Relaxed structures from a DFT study of 4-methylamino-3-penten-2-one adsorbed on α-cristobalite SiO2(101) with 4.9 single silanols per nm²

They can include metastable forms and reference structures, such as a clean host or a free molecule. Learned potentials proposed many of the starting structures, and made any amorphous part.

A slab (C6H27NO65Si32), relaxed in r2SCAN+rVV10 with the first 40 atoms held:
131
Lattice="12.8567 0 0 -2.0524 12.6918 0 0 0 29" pbc="T T F"
H 7.08 2.814 5
H 3.353 5.987 5
H -0.375 9.16 5
H 8.755 12.333 5
H 1.73 0.184 5.474
H 10.859 3.357 5.474
H 7.132 6.53 5.474
H 3.405 9.703 5.474
O 5.86 1.102 6.332
O 2.133 4.275 6.332
O 11.262 7.448 6.332
O 7.535 10.621 6.332
Si 6.589 2.542 6.355
Si 2.862 5.715 6.355
Si -0.866 8.888 6.355
Si 8.264 12.061 6.355
Si 2.254 0.294 6.843
O 9.267 0.518 6.773
Si 11.383 3.467 6.843
O 5.539 3.691 6.773
Si 7.656 6.64 6.843
O 1.812 6.864 6.773
Si 3.929 9.813 6.843
O 10.941 10.037 6.773
O 0 2.816 6.898
O 9.129 5.989 6.898
O 5.402 9.162 6.898
O 1.675 12.335 6.898
Si 5.232 0.017 7.345
O 2.383 1.84 7.29
Si 1.505 3.19 7.345
O 11.512 5.013 7.29
Si 10.634 6.363 7.345
O 7.785 8.186 7.29
Si 6.907 9.536 7.345
O 4.058 11.358 7.29
O 7.806 2.577 7.414
O 4.078 5.75 7.414
O 0.351 8.923 7.414
O 9.48 12.096 7.414
Si 9.102 1.718 7.84
Si 5.381 4.892 7.848
O 10.406 2.671 7.866
O 6.679 5.853 7.862
Si 1.649 8.063 7.854
O 2.953 9.018 7.865
Si 10.78 11.241 7.857
O -0.771 12.192 7.863
O 5.237 0.651 8.828
O 1.558 3.817 8.83
O 10.661 7.01 8.824
O 6.911 10.166 8.833
O 8.86 1.11 9.311
O 5.234 4.291 9.34
O 1.447 7.477 9.347
O 10.59 10.713 9.374
O 0.129 2.131 10.238
Si 4.591 0.405 10.284
Si 0.901 3.552 10.276
O 9.198 5.371 10.25
Si 10.008 6.772 10.274
O 5.47 8.536 10.302
Si 6.257 9.947 10.29
O 1.772 11.671 10.28
O 3.573 1.609 10.637
O -0.13 4.757 10.591
O 9.011 7.989 10.629
O 5.25 11.161 10.633
Si 9.411 1.336 10.811
Si 5.713 4.531 10.867
Si 1.94 7.664 10.88
Si 11.074 10.915 10.91
O 10.864 0.662 10.965
O 9.58 2.91 11.122
O 3.412 7.041 11.087
O -0.32 10.275 11.126
O 7.178 3.911 11.168
O 5.826 6.1 11.208
Si 8.74 4.267 11.346
O 2.045 9.228 11.263
O 5.766 0.435 11.392
Si 12.362 1.139 11.362
O 2.045 3.565 11.421
O 11.174 6.749 11.395
Si 4.945 7.444 11.385
O 7.436 9.967 11.401
Si 1.231 10.615 11.392
O -1.673 12.464 11.359
Si -0.366 5.87 11.741
O 8.372 0.621 11.82
Si 3.402 2.752 11.778
O 4.651 3.775 11.818
O 0.901 6.869 11.839
Si 8.761 9.119 11.762
Si 5.054 12.306 11.762
O 10.024 10.122 11.857
O 12.402 1.918 12.778
O 9.03 4.838 12.85
O 5.074 8.016 12.894
O 1.411 11.255 12.877
H 9.966 4.851 13.107
O -0.725 5.117 13.143
H -0.375 4.22 13.243
H 5.951 8.276 13.197
O 8.424 8.43 13.199
H 2.309 11.285 13.228
O 4.836 11.628 13.22
H 11.565 1.853 13.336
O 3.344 2.107 13.265
H 2.763 1.35 13.388
H 8.888 7.619 13.424
H 8.76 11.89 13.511
H 5.416 11.982 13.915
O 10.161 1.806 14.094
H 5.716 3.243 14.118
H 6.969 4.495 14.109
H 8.556 2.849 14.276
C 8.737 12.246 14.547
C 9.832 0.711 14.627
C 6.59 3.629 14.643
N 7.653 2.642 14.7
H 9.748 12.572 14.794
H 5.424 1.169 15.122
C 8.576 0.51 15.247
H 8.449 11.412 15.185
C 7.536 1.446 15.257
H 6.289 3.939 15.646
H 6.358 12.271 15.776
C 6.219 1.098 15.869
H 6.234 0.091 16.277
H 5.965 1.8 16.667

A slab (C6H27NO65Si32), relaxed in r2SCAN+rVV10 with the first 40 atoms held:
131
Lattice="12.8567 0 0 -2.0524 12.6918 0 0 0 29" pbc="T T F"
H 7.08 2.814 5
H 3.353 5.987 5
H -0.375 9.16 5
H 8.755 12.333 5
H 1.73 0.184 5.474
H 10.859 3.357 5.474
H 7.132 6.53 5.474
H 3.405 9.703 5.474
O 5.86 1.102 6.332
O 2.133 4.275 6.332
O 11.262 7.448 6.332
O 7.535 10.621 6.332
Si 6.589 2.542 6.355
Si 2.862 5.715 6.355
Si -0.866 8.888 6.355
Si 8.264 12.061 6.355
Si 2.254 0.294 6.843
O 9.267 0.518 6.773
Si 11.383 3.467 6.843
O 5.539 3.691 6.773
Si 7.656 6.64 6.843
O 1.812 6.864 6.773
Si 3.929 9.813 6.843
O 10.941 10.037 6.773
O 0 2.816 6.898
O 9.129 5.989 6.898
O 5.402 9.162 6.898
O 1.675 12.335 6.898
Si 5.232 0.017 7.345
O 2.383 1.84 7.29
Si 1.505 3.19 7.345
O 11.512 5.013 7.29
Si 10.634 6.363 7.345
O 7.785 8.186 7.29
Si 6.907 9.536 7.345
O 4.058 11.358 7.29
O 7.806 2.577 7.414
O 4.078 5.75 7.414
O 0.351 8.923 7.414
O 9.48 12.096 7.414
Si 9.1 1.715 7.848
Si 5.382 4.894 7.849
O 10.405 2.669 7.867
O 6.68 5.853 7.862
Si 1.65 8.063 7.854
O 2.953 9.019 7.864
Si 10.78 11.242 7.858
O -0.771 12.191 7.862
O 5.228 0.651 8.829
O 1.549 3.815 8.83
O 10.651 7.001 8.828
O 6.945 10.18 8.82
O 8.845 1.109 9.321
O 5.228 4.325 9.354
O 1.46 7.481 9.35
O 10.586 10.711 9.373
O 0.093 2.136 10.226
O 5.453 8.523 10.204
Si 6.246 9.935 10.244
Si 4.574 0.429 10.285
Si 0.871 3.554 10.268
O 9.205 5.341 10.261
Si 9.996 6.756 10.277
O 1.74 11.701 10.295
O 3.572 1.646 10.63
O -0.15 4.771 10.573
O 8.984 7.967 10.623
O 5.224 11.14 10.559
Si 9.365 1.301 10.841
Si 5.69 4.562 10.888
Si 1.922 7.691 10.89
Si 11.046 10.92 10.916
O 10.834 0.661 10.989
O 3.405 7.101 11.14
O 9.506 2.873 11.178
O 7.149 3.945 11.197
O -0.348 10.29 11.155
O 5.804 6.131 11.254
O 2.015 9.257 11.262
O 5.757 0.453 11.39
Si 12.333 1.152 11.367
O 2.008 3.571 11.42
Si 8.719 4.262 11.374
O 11.161 6.757 11.399
Si 4.948 7.495 11.357
O 7.39 9.939 11.391
Si 1.202 10.645 11.409
O -1.708 12.47 11.359
Si -0.379 5.874 11.737
Si 8.729 9.104 11.748
Si 5 12.242 11.727
O 8.338 0.526 11.826
Si 3.374 2.778 11.78
O 4.614 3.812 11.825
O 0.887 6.879 11.835
O 9.984 10.114 11.842
O 12.399 1.945 12.77
O 5.181 8.205 12.812
O 9.021 4.861 12.863
O 1.397 11.275 12.893
H 9.955 4.855 13.127
O -0.725 5.109 13.134
H 6.091 8.172 13.139
O 4.632 11.469 13.116
H -0.397 4.202 13.216
O 8.372 8.41 13.182
H 4.923 10.552 13.195
H 2.31 11.395 13.186
O 3.316 2.131 13.265
H 2.638 1.47 13.431
H 11.566 1.879 13.359
H 8.867 7.625 13.431
H 8.927 11.918 13.503
O 10.231 1.827 14.107
H 5.742 3.164 14.07
H 6.974 4.433 14.155
H 8.6 2.819 14.299
C 8.861 12.274 14.536
C 9.909 0.7 14.598
C 6.603 3.531 14.631
N 7.68 2.562 14.651
H 5.476 1.012 14.836
H 9.853 12.634 14.814
C 8.642 0.436 15.141
C 7.57 1.324 15.123
H 8.584 11.43 15.165
H 6.398 12.136 15.523
C 6.229 0.898 15.621
H 6.275 3.779 15.645
H 4.199 12.552 15.941
H 5.908 1.524 16.458

A slab (C6H27NO65Si32), relaxed in r2SCAN+rVV10 with the first 40 atoms held:
131
Lattice="12.8567 0 0 -2.0524 12.6918 0 0 0 29" pbc="T T F"
H 7.08 2.814 5
H 3.353 5.987 5
H -0.375 9.16 5
H 8.755 12.333 5
H 1.73 0.184 5.474
H 10.859 3.357 5.474
H 7.132 6.53 5.474
H 3.405 9.703 5.474
O 5.86 1.102 6.332
O 2.133 4.275 6.332
O 11.262 7.448 6.332
O 7.535 10.621 6.332
Si 6.589 2.542 6.355
Si 2.862 5.715 6.355
Si -0.866 8.888 6.355
Si 8.264 12.061 6.355
Si 2.254 0.294 6.843
O 9.267 0.518 6.773
Si 11.383 3.467 6.843
O 5.539 3.691 6.773
Si 7.656 6.64 6.843
O 1.812 6.864 6.773
Si 3.929 9.813 6.843
O 10.941 10.037 6.773
O 0 2.816 6.898
O 9.129 5.989 6.898
O 5.402 9.162 6.898
O 1.675 12.335 6.898
Si 5.232 0.017 7.345
O 2.383 1.84 7.29
Si 1.505 3.19 7.345
O 11.512 5.013 7.29
Si 10.634 6.363 7.345
O 7.785 8.186 7.29
Si 6.907 9.536 7.345
O 4.058 11.358 7.29
O 7.806 2.577 7.414
O 4.078 5.75 7.414
O 0.351 8.923 7.414
O 9.48 12.096 7.414
Si 5.374 4.893 7.846
Si 1.649 8.067 7.846
Si 9.104 1.718 7.855
O 10.408 2.672 7.864
O 6.68 5.842 7.868
O 2.955 9.017 7.865
Si 10.782 11.238 7.85
O -0.774 12.196 7.862
O 5.285 0.666 8.818
O 1.53 3.824 8.829
O 10.635 6.972 8.843
O 6.956 10.161 8.831
O 5.129 4.322 9.338
O 1.437 7.5 9.342
O 10.615 10.655 9.345
O 8.904 1.143 9.352
O 5.565 8.447 10.24
O 1.82 11.633 10.192
Si 4.635 0.367 10.256
O 0.094 2.161 10.258
Si 0.887 3.569 10.284
O 9.242 5.308 10.328
Si 10.031 6.724 10.322
Si 6.333 9.876 10.287
O 3.589 1.543 10.613
O 5.282 11.056 10.633
O -0.109 4.779 10.657
O 9.02 7.924 10.706
Si 9.409 1.313 10.883
Si 5.671 4.462 10.852
Si 1.983 7.688 10.851
Si -1.736 10.872 10.869
O 7.14 3.823 10.971
O 3.453 7.039 10.998
O 10.885 0.689 11.066
O -0.26 10.254 11.095
O -1.611 12.44 11.233
O 9.522 2.868 11.303
O 5.794 6.009 11.32
Si 4.985 7.413 11.341
O 2.127 9.243 11.263
Si 1.285 10.619 11.344
O 5.793 0.379 11.382
Si 12.415 1.095 11.361
O 2.072 3.554 11.391
Si 8.654 4.226 11.387
O 11.228 6.74 11.408
O 7.484 9.897 11.415
Si 3.377 2.672 11.749
O 8.38 0.502 11.836
O 4.653 3.667 11.834
Si -0.295 5.918 11.799
O 0.979 6.913 11.846
Si 8.835 9.087 11.83
O 10.083 10.113 11.834
Si 5.056 12.202 11.754
O 12.537 1.736 12.849
O 5.124 8.092 12.814
O 1.506 11.337 12.796
O 8.774 4.781 12.9
H 3.021 5.517 13.111
H 2.414 11.301 13.132
H 0.571 1.881 13.186
O 3.073 1.962 13.185
H 8.132 5.439 13.223
O 4.692 11.498 13.18
H 3.291 1.023 13.25
O -0.384 5.274 13.283
O 8.723 8.502 13.323
H 5.077 10.628 13.338
H 11.78 4.623 13.431
H 5.769 7.664 13.408
H 8.108 7.774 13.536
H 5.144 5.802 13.929
O 6.975 6.523 14.149
C 3.079 5.31 14.175
H 2.76 4.281 14.349
N 4.447 5.522 14.611
H 2.391 5.984 14.689
H 9.284 5.953 15.322
C 7.182 6.242 15.386
H 8.798 7.561 15.811
C 4.883 5.405 15.854
C 8.556 6.502 15.925
C 6.199 5.711 16.226
H 3.506 3.951 16.593
C 3.909 4.925 16.878
H 3.061 5.61 16.95
H 8.656 6.212 16.968
H 6.467 5.527 17.256
H 4.381 4.846 17.853

A slab (C6H27NO65Si32), relaxed in r2SCAN+rVV10 with the first 40 atoms held:
131
Lattice="12.8567 0 0 -2.0524 12.6918 0 0 0 29" pbc="T T F"
H 7.08 2.814 5
H 3.353 5.987 5
H -0.375 9.16 5
H 8.755 12.333 5
H 1.73 0.184 5.474
H 10.859 3.357 5.474
H 7.132 6.53 5.474
H 3.405 9.703 5.474
O 5.86 1.102 6.332
O 2.133 4.275 6.332
O 11.262 7.448 6.332
O 7.535 10.621 6.332
Si 6.589 2.542 6.355
Si 2.862 5.715 6.355
Si -0.866 8.888 6.355
Si 8.264 12.061 6.355
Si 2.254 0.294 6.843
O 9.267 0.518 6.773
Si 11.383 3.467 6.843
O 5.539 3.691 6.773
Si 7.656 6.64 6.843
O 1.812 6.864 6.773
Si 3.929 9.813 6.843
O 10.941 10.037 6.773
O 0 2.816 6.898
O 9.129 5.989 6.898
O 5.402 9.162 6.898
O 1.675 12.335 6.898
Si 5.232 0.017 7.345
O 2.383 1.84 7.29
Si 1.505 3.19 7.345
O 11.512 5.013 7.29
Si 10.634 6.363 7.345
O 7.785 8.186 7.29
Si 6.907 9.536 7.345
O 4.058 11.358 7.29
O 7.806 2.577 7.414
O 4.078 5.75 7.414
O 0.351 8.923 7.414
O 9.48 12.096 7.414
Si 1.649 8.066 7.85
Si 9.107 1.72 7.851
O 10.408 2.677 7.862
Si 5.376 4.89 7.851
O 6.679 5.846 7.865
O 2.955 9.016 7.866
Si 10.776 11.238 7.851
O -0.774 12.189 7.864
O 5.281 0.638 8.832
O 1.547 3.827 8.825
O 10.674 6.997 8.827
O 6.905 10.167 8.833
O 5.176 4.301 9.344
O 1.434 7.494 9.347
O 10.54 10.678 9.347
O 8.928 1.157 9.352
O 0.117 2.12 10.215
O 9.188 5.332 10.209
O 1.754 11.656 10.215
Si 4.618 0.365 10.275
Si 0.885 3.546 10.262
Si 9.997 6.735 10.262
O 5.484 8.518 10.293
Si 6.269 9.94 10.299
O 3.596 1.583 10.591
O -0.15 4.737 10.604
O 8.992 7.944 10.608
O 5.267 11.142 10.675
Si 9.404 1.372 10.885
Si 5.656 4.505 10.876
Si 1.916 7.689 10.878
Si 11.057 10.85 10.871
O -0.328 10.216 11.013
O 10.878 0.758 11.124
O 7.132 3.899 11.109
O 3.387 7.056 11.088
O 5.764 6.071 11.249
O 9.535 2.941 11.263
O 2.033 9.241 11.297
Si 1.198 10.628 11.345
O -1.667 12.408 11.292
O 5.747 0.372 11.427
Si 12.428 1.106 11.364
O 2.038 3.561 11.399
Si 8.671 4.299 11.351
O 11.148 6.705 11.403
Si 4.928 7.447 11.371
O 7.454 9.929 11.398
Si 3.364 2.693 11.742
Si -0.373 5.861 11.748
O 8.349 0.622 11.833
O 4.615 3.718 11.838
O 0.88 6.88 11.831
Si 8.766 9.061 11.763
O 10.037 10.059 11.844
Si 5.058 12.271 11.836
O -0.202 1.835 12.813
O 8.861 5.015 12.81
O 1.356 11.353 12.785
O 5.021 8.038 12.88
H 3.346 1.033 13.226
H 0.7 1.776 13.157
O 3.042 1.948 13.158
H -0.461 4.169 13.194
H 9.749 4.963 13.183
O -0.636 5.119 13.179
H 8.649 7.383 13.231
O 8.464 8.328 13.182
H 5.868 8.374 13.197
H 3.187 5.984 13.323
O 4.982 11.663 13.315
H 1.986 10.9 13.4
H 4.263 11.075 13.628
H 3.153 8.114 14.2
C 2.827 6.003 14.346
H 1.846 5.525 14.368
O 3.043 10.047 14.363
N 2.743 7.384 14.781
H 3.518 5.428 14.969
C 2.631 10.191 15.56
H 1.761 12.13 15.55
C 2.249 7.772 15.947
H 3.479 12.111 15.921
C 2.536 11.59 16.101
H 0.85 6.215 16.359
C 2.232 9.11 16.356
C 1.691 6.716 16.844
H 2.437 5.948 17.057
H 2.295 11.617 17.161
H 1.85 9.316 17.345
H 1.348 7.147 17.78
